Relaxed point defects in Ag2CdGeTe4 (I-4)

Each is one defect in a periodic cell, named by the atoms that it adds and removes. Nearby atoms may have rearranged, and its site needn't be the most stable one. Unless it was free, the lattice is the bulk crystal's, which may come from another functional.

One Cd vacancy (Ag16Cd7Ge8Te32), relaxed in r2SCAN+rVV10:
63
Lattice="-12.7736 0 0 0 -12.7736 0 19.1604 19.1604 12.4225" pbc="T T T"
Cd -9.58 -9.553 0
Cd -3.164 -9.579 0.001
Cd -9.607 -3.195 -0.001
Ag -6.386 0 0.002
Ag 0.002 0.004 0.058
Te -4.731 -7.849 1.607
Te -8.041 -4.923 1.607
Te -4.718 -1.493 1.617
Te -8.051 1.492 1.62
Te 1.595 -7.922 1.674
Te -1.591 -4.852 1.676
Te 1.638 -1.514 1.664
Te -1.634 1.516 1.668
Ge -3.149 -6.401 3.128
Ge 3.154 -6.375 3.127
Ag -6.372 -3.217 3.087
Ag -6.392 3.212 3.088
Ge -3.145 -0.042 3.174
Ge 3.151 0.038 3.174
Ag -0.133 -3.052 3.287
Ag 0.147 3.049 3.288
Te -4.643 -4.819 4.609
Te 1.714 -4.775 4.637
Te 4.699 -1.568 4.58
Te -4.69 1.564 4.582
Te -1.704 4.776 4.635
Te 4.649 4.818 4.606
Te -1.535 -1.224 4.833
Te 1.543 1.22 4.835
Ag -3.038 -3.122 6.092
Ag 3.034 3.132 6.088
Cd 6.388 0.001 6.213
Cd 0.001 6.389 6.208
Cd 6.389 6.386 6.209
Ag 9.647 3.037 6.334
Ag 3.135 9.74 6.336
Te 11.554 1.541 7.585
Te 1.223 11.231 7.588
Te 4.776 1.709 7.786
Te 7.956 4.648 7.814
Te 1.568 4.697 7.841
Te 4.821 8.124 7.815
Te 11.208 8.081 7.84
Te 7.998 11.07 7.791
Ag 3.054 12.628 9.132
Ag 9.73 12.918 9.136
Ge 12.736 3.149 9.247
Ge 12.815 9.624 9.25
Ge 6.376 3.151 9.294
Ag 3.218 6.393 9.337
Ag 9.564 6.377 9.333
Ge 6.401 9.62 9.294
Te 4.853 11.178 10.748
Te 7.925 14.367 10.747
Te 4.927 4.729 10.817
Te 11.285 4.721 10.803
Te 7.853 8.041 10.813
Te 14.267 8.05 10.804
Te 11.259 11.138 10.757
Te 14.292 14.408 10.752
Ag 6.388 12.775 12.421
Ag 12.776 12.776 12.363
Cd 15.971 15.934 12.421

One Te vacancy (Ag12Cd6Ge6Te23, charge +2), relaxed in r2SCAN+rVV10:
47
Lattice="3.1934 -9.5802 -6.2112 3.1934 9.5802 -6.2112 9.5802 -3.1934 6.2112" pbc="T T T"
Ag 6.429 -3.153 -9.301
Te 8.111 -4.821 -7.829
Te 4.702 -1.599 -7.809
Te 11.047 -1.528 -7.848
Te 8.095 1.579 -7.812
Te 4.712 4.845 -7.842
Cd 6.36 -6.347 -6.251
Cd 6.34 0.065 -6.251
Ag 3.195 -3.209 -6.189
Ag 9.556 -3.147 -6.207
Cd 12.754 -0.004 -6.221
Te 11.18 1.757 -4.657
Te 7.921 -7.999 -4.566
Te 4.829 -4.69 -4.588
Te 11.217 -4.684 -4.627
Te 7.887 -1.656 -4.618
Te 14.335 -1.701 -4.608
Te 4.761 1.746 -4.638
Te 7.838 4.725 -4.626
Te 4.827 8.104 -4.603
Ag 10.002 -0.379 -3.493
Ag 3.156 0.07 -3.164
Ge 6.369 -9.534 -3.104
Ag 3.2 -6.404 -3.116
Ag 9.627 -6.362 -3.079
Ge 6.392 -3.196 -3.125
Ge 12.834 -3.239 -3.125
Ge 6.335 3.195 -3.14
Ge 12.774 3.167 -3.123
Te 4.905 -1.56 -1.714
Te 11.21 4.752 -1.736
Te 11.283 -8.023 -1.598
Te 7.871 -4.751 -1.636
Te 11.337 -1.763 -1.583
Te 1.476 1.603 -1.567
Cd 3.182 -3.07 -0.094
Ag 12.745 0.029 -0.126
Ag 6.312 -6.282 0.004
Cd 9.581 -3.286 0
Ag 12.695 6.321 -0.032
Ag 6.057 -0.356 0.371
Cd 10.07 3.453 0.397
Te 11.15 -4.923 1.637
Te 8.106 -1.535 1.614
Te 11.266 1.365 1.724
Ag 6.291 -3.136 3.008
Ge 9.563 -0.026 3.175

One Te vacancy (Ag12Cd6Ge6Te23), loosely relaxed in r2SCAN+rVV10:
47
Lattice="3.1934 -9.5802 -6.2112 3.1934 9.5802 -6.2112 9.5802 -3.1934 6.2112" pbc="T T T"
Ag 6.427 -3.205 -9.332
Ge 9.526 0.04 -9.326
Te 8.151 -4.876 -7.92
Te 4.705 -1.575 -7.861
Te 11.029 -1.536 -7.875
Te 8.066 1.56 -7.798
Te 4.726 4.872 -7.835
Cd 6.412 -6.279 -6.292
Ag 9.49 -3.172 -6.27
Ag 3.307 3.181 -6.28
Ag 3.212 -3.181 -6.205
Cd 12.711 -0.005 -6.223
Cd 6.253 0.094 -6.192
Te 11.159 1.761 -4.658
Te 7.888 -8.013 -4.589
Te 4.838 -4.683 -4.588
Te 11.192 -4.63 -4.64
Te 7.861 -1.66 -4.65
Te 14.307 -1.691 -4.615
Te 7.814 4.652 -4.557
Te 4.801 8.127 -4.637
Te 4.885 1.81 -4.526
Ag 9.953 -0.383 -3.496
Ag 3.165 0.121 -3.194
Ag 3.193 -6.401 -3.123
Ag 9.62 -6.375 -3.126
Ge 6.391 -3.176 -3.111
Ge 12.789 -3.2 -3.099
Ge 12.773 3.156 -3.116
Ge 6.696 2.893 -2.783
Te 11.188 4.755 -1.756
Te 7.875 -4.749 -1.654
Te 4.858 -1.589 -1.703
Te 11.261 -8.011 -1.59
Te 11.322 -1.686 -1.563
Te 1.469 1.655 -1.577
Ag 12.68 6.353 -0.069
Ag 6.286 -6.271 -0.01
Cd 9.598 -3.281 -0.022
Cd 3.24 -3.152 0.029
Ag 6.05 -0.378 0.359
Cd 10.002 3.467 0.372
Te 11.141 -4.911 1.64
Te 8.125 -1.514 1.599
Te 11.219 1.378 1.638
Ag 6.275 -3.123 2.929
Ge 9.567 0.017 3.158

One Te vacancy (Ag12Cd6Ge6Te23, charge +1, atomic moments summing to 0.7 μB), relaxed in r2SCAN+rVV10:
47
Lattice="3.1934 -9.5802 -6.2112 3.1934 9.5802 -6.2112 9.5802 -3.1934 6.2112" pbc="T T T"
Ag 6.435 -3.17 -9.318
Te 8.128 -4.848 -7.883
Te 11.036 -1.53 -7.863
Te 4.697 -1.584 -7.845
Te 8.078 1.566 -7.805
Te 4.715 4.869 -7.85
Cd 6.392 -6.31 -6.275
Ag 3.211 -3.209 -6.21
Ag 9.527 -3.17 -6.244
Cd 12.739 -0.004 -6.229
Cd 6.285 0.082 -6.228
Te 7.874 -1.656 -4.653
Te 11.165 1.768 -4.683
Te 7.903 -8.005 -4.578
Te 4.835 -4.687 -4.589
Te 11.207 -4.666 -4.645
Te 14.318 -1.694 -4.611
Te 4.803 1.781 -4.605
Te 7.807 4.712 -4.622
Te 4.809 8.122 -4.63
Ag 9.978 -0.371 -3.522
Ag 3.138 0.104 -3.194
Ge 6.348 -9.537 -3.113
Ag 3.198 -6.403 -3.116
Ag 9.62 -6.359 -3.106
Ge 6.395 -3.177 -3.131
Ge 12.803 -3.22 -3.121
Ge 6.525 3.034 -2.978
Te 11.188 4.753 -1.766
Te 7.868 -4.744 -1.653
Te 4.893 -1.547 -1.73
Te 11.271 -8.017 -1.608
Te 11.313 -1.725 -1.594
Te 1.469 1.63 -1.567
Cd 3.211 -3.079 -0.068
Ag 12.797 0.015 -0.13
Ag 12.667 6.332 -0.063
Ag 6.284 -6.26 -0.011
Cd 9.589 -3.286 -0.017
Ag 6.057 -0.366 0.366
Cd 10.049 3.455 0.375
Te 11.149 -4.924 1.622
Te 8.118 -1.528 1.605
Te 11.256 1.372 1.684
Ag 6.264 -3.128 2.956
Ge 9.574 -6.416 3.072
Ge 9.568 -0.006 3.161

One interstitial H atom (Ag12Cd6Ge6HTe24, charge +1), loosely relaxed in r2SCAN+rVV10:
49
Lattice="3.1934 -9.5802 -6.2112 3.1934 9.5802 -6.2112 9.5802 -3.1934 6.2112" pbc="T T T"
Ag 6.397 -0.009 -12.397
Ag 6.404 -3.183 -9.253
Ge 9.576 -0.02 -9.276
Ag 6.385 3.178 -9.306
Te 4.707 -1.576 -7.766
Te 11.074 -1.551 -7.784
Te 8.098 1.552 -7.809
Te 4.705 4.824 -7.803
Te 8.087 -4.801 -7.727
Cd 6.373 -6.407 -6.159
Ag 3.208 -3.227 -6.18
Cd 12.787 -0.009 -6.176
Cd 6.371 0.055 -6.202
Ag 3.228 3.211 -6.182
Ag 9.556 3.21 -6.204
Cd 6.366 6.411 -6.186
Ag 9.602 -3.148 -6.116
Te 4.84 -4.696 -4.554
Te 7.878 -1.691 -4.567
Te 14.337 -1.719 -4.564
Te 11.215 1.725 -4.592
Te 7.952 4.715 -4.585
Te 4.822 8.081 -4.555
Te 7.934 -8.102 -4.545
Te 11.234 -4.681 -4.544
Te 4.807 1.692 -4.541
Ag 9.926 -0.343 -3.359
Ge 6.287 3.32 -3.153
Ag 9.584 -6.393 -3.088
Ge 12.823 -3.226 -3.054
Ag 3.14 -0.014 -3.072
Ge 12.782 3.174 -3.055
Ge 6.372 -3.209 -3.048
H 8.675 0.948 -2.502
Te 11.278 -8.027 -1.582
Te 7.887 -4.751 -1.593
Te 4.876 -1.641 -1.601
Te 1.486 1.646 -1.577
Te 11.293 4.765 -1.615
Te 11.359 -1.73 -1.5
Te 7.69 1.866 -1.384
Cd 9.572 -3.248 0.062
Ag 6.344 -0.086 0.077
Cd 9.736 3.271 0.141
Te 8.056 -1.503 1.645
Te 11.142 -4.944 1.651
Te 11.182 1.465 1.691
Ag 6.377 -3.16 3.128
Ge 9.575 0.004 3.156

One interstitial H atom (Ag12Cd6Ge6HTe24, charge -1), loosely relaxed in r2SCAN+rVV10:
49
Lattice="3.1934 -9.5802 -6.2112 3.1934 9.5802 -6.2112 9.5802 -3.1934 6.2112" pbc="T T T"
Ag 6.376 0.077 -12.355
Ag 6.248 -3.059 -9.353
Ge 9.566 -0.043 -9.29
Ag 6.43 3.203 -9.254
Te 7.947 -4.836 -7.993
Te 4.675 -1.454 -7.789
Te 11.105 -1.534 -7.778
Te 8.132 1.533 -7.779
Te 4.723 4.886 -7.811
Ag 9.477 -3.201 -6.386
Cd 6.441 -6.404 -6.206
Ag 3.341 -3.189 -6.173
Cd 6.429 -0.044 -6.175
Ag 3.246 3.267 -6.17
Cd 12.875 -0.058 -6.118
H 9.769 -6.264 -5.918
Te 10.731 -5.215 -4.959
Te 8.013 -1.744 -4.597
Te 4.857 1.693 -4.63
Te 11.289 1.72 -4.594
Te 7.963 4.676 -4.579
Te 4.838 8.073 -4.604
Te 7.931 -8.138 -4.537
Te 4.906 -4.721 -4.539
Te 14.355 -1.696 -4.46
Ge 12.586 -3.349 -3.261
Ag 9.735 -0.094 -3.166
Ge 6.443 -3.184 -3.086
Ag 3.196 0.01 -3.142
Ge 6.374 3.182 -3.116
Ag 9.589 6.376 -3.061
Ag 9.46 -6.517 -2.833
Te 7.906 1.519 -1.793
Te 4.933 -1.616 -1.626
Te 11.402 -1.601 -1.585
Te 1.506 1.641 -1.613
Te 11.314 4.761 -1.554
Te 11.348 -8.032 -1.509
Te 7.913 -4.661 -1.503
Cd 9.591 3.051 -0.141
Ag 6.431 -6.389 0.025
Cd 3.256 -3.169 0.014
Cd 9.686 -3.055 0.019
Ag 6.433 0.035 0.003
Te 11.163 -4.905 1.585
Te 11.113 1.501 1.626
Te 8.029 -1.484 1.662
Ge 9.611 -6.341 3.123
Ge 9.584 0.018 3.137
